Relaxed structures: In(101) on CaZrO3(001) (orthorhombic perovskite structure)

The metal film is strained to fit the substrate, and the learned potential PET-MAD placed it. DFT then relaxed the substrate's upper half and the film's two nearest planes, with the rest of the film rigid.

The strained film alone (40 In atoms), relaxed in r2SCAN+rVV10:
40
Lattice="5.7553 0 0 0 15.9817 0 0 0 31.8691" pbc="T T F"
In 1.837 1.193 17.948
In 4.799 2.804 17.93
In 2.016 4.386 17.894
In 4.955 5.999 17.902
In 2.019 7.613 17.893
In 4.804 9.193 17.929
In 1.841 10.804 17.951
In 4.656 12.387 17.98
In 4.655 15.592 17.978
In 1.735 13.989 18.057
In 2.385 1.191 20.911
In 5.236 2.774 20.901
In 2.329 4.376 20.89
In 5.194 5.962 20.902
In 2.329 7.552 20.889
In 5.234 9.149 20.9
In 2.381 10.738 20.912
In 5.295 12.349 20.907
In 5.298 15.556 20.906
In 2.43 13.956 20.979
In 4.929 1.187 23.708
In 2.051 2.785 23.708
In 4.929 4.383 23.708
In 2.051 5.982 23.708
In 4.929 7.58 23.708
In 2.051 9.178 23.708
In 4.929 10.776 23.708
In 2.051 12.374 23.708
In 4.929 13.972 23.708
In 2.051 15.571 23.708
In 0.905 1.187 26.407
In 3.783 2.785 26.407
In 0.905 4.383 26.407
In 3.783 5.982 26.407
In 0.905 7.58 26.407
In 3.783 9.178 26.407
In 0.905 10.776 26.407
In 3.783 12.374 26.407
In 0.905 13.972 26.407
In 3.783 15.571 26.407

The substrate's slab alone (16 Ca, 48 O and 16 Zr atoms), relaxed in r2SCAN+rVV10:
80
Lattice="5.7553 0 0 0 15.9817 0 0 0 31.8691" pbc="T T F"
O 4.909 0.064 5.5
O 4.909 3.932 5.5
O 4.909 8.054 5.5
O 4.909 11.922 5.5
O 2.657 5.993 5.687
O 2.657 13.984 5.687
Ca 0.3 5.993 6.01
Ca 0.3 13.984 6.01
Ca 0.242 1.998 6.229
Ca 0.242 9.988 6.229
O 2.628 1.997 6.313
Zr 3.162 4.067 6.335
Zr 3.163 7.918 6.335
O 2.628 9.988 6.313
Zr 3.162 12.058 6.335
Zr 3.163 15.909 6.335
O 1.221 4.354 7.431
O 1.222 7.632 7.431
O 1.221 12.345 7.431
O 1.222 15.623 7.431
O 3.927 4.357 8.133
O 3.927 7.628 8.133
O 3.927 12.348 8.133
O 3.927 15.619 8.133
O 5.479 1.998 8.465
O 5.479 9.988 8.465
Zr 0.063 0.003 9.065
Zr 0.062 3.992 9.065
Ca 2.573 5.993 9.084
Zr 0.063 7.994 9.065
Zr 0.062 11.983 9.065
Ca 2.573 13.983 9.084
Ca 3.201 1.997 9.221
Ca 3.201 9.988 9.221
O 0.223 5.993 9.667
O 0.223 13.984 9.667
O 1.729 0.461 10.206
O 1.729 3.535 10.206
O 1.729 8.452 10.206
O 1.729 11.525 10.206
O 4.596 0.498 10.775
O 4.596 3.496 10.775
O 4.596 8.489 10.775
O 4.596 11.487 10.775
O 3.119 5.993 11.332
O 3.119 13.984 11.332
Ca 0.329 1.998 11.775
Ca 0.329 9.988 11.775
Zr 2.949 0.008 11.929
Zr 2.949 3.987 11.929
Ca 5.46 5.993 11.925
Zr 2.949 7.999 11.929
Zr 2.949 11.978 11.929
Ca 5.46 13.984 11.925
O 2.605 1.998 12.541
O 2.605 9.988 12.541
O 1.059 4.358 12.864
O 1.059 7.627 12.864
O 1.059 12.349 12.864
O 1.059 15.618 12.864
O 4.115 4.352 13.559
O 4.115 7.634 13.559
O 4.115 12.343 13.559
O 4.115 15.625 13.559
O 5.518 1.997 14.689
Zr 0.298 4.066 14.661
Zr 0.298 7.919 14.661
O 5.518 9.988 14.689
Zr 0.298 12.057 14.661
Zr 0.298 15.91 14.661
Ca 3.133 1.997 14.77
Ca 3.133 9.988 14.77
Ca 3.19 5.993 14.979
Ca 3.19 13.984 14.979
O 5.546 5.993 15.306
O 5.546 13.984 15.306
O 2.046 0.061 15.495
O 2.046 3.934 15.495
O 2.046 8.052 15.495
O 2.046 11.925 15.495

The strained film alone (40 In atoms), relaxed in r2SCAN+rVV10:
40
Lattice="5.7553 0 0 0 15.9817 0 0 0 31.8691" pbc="T T F"
In 1.951 0.559 17.641
In 4.829 2.158 17.641
In 1.951 3.756 17.641
In 4.829 5.354 17.641
In 1.951 6.952 17.641
In 4.829 8.55 17.641
In 1.951 10.148 17.641
In 4.829 11.746 17.641
In 1.951 13.345 17.641
In 4.829 14.943 17.641
In 3.626 0.562 20.426
In 0.748 2.16 20.426
In 3.626 3.758 20.426
In 0.748 5.357 20.426
In 3.626 6.955 20.426
In 0.748 8.553 20.426
In 3.626 10.151 20.426
In 0.748 11.749 20.426
In 3.626 13.347 20.426
In 0.748 14.945 20.426
In 5.447 0.561 23.194
In 2.569 2.159 23.194
In 5.447 3.757 23.194
In 2.569 5.355 23.194
In 5.447 6.953 23.194
In 2.569 8.551 23.194
In 5.447 10.15 23.194
In 2.569 11.748 23.194
In 5.447 13.346 23.194
In 2.569 14.944 23.194
In 1.424 0.561 25.894
In 4.302 2.159 25.894
In 1.424 3.757 25.894
In 4.302 5.355 25.894
In 1.424 6.953 25.894
In 4.302 8.551 25.894
In 1.424 10.15 25.894
In 4.302 11.748 25.894
In 1.424 13.346 25.894
In 4.302 14.944 25.894
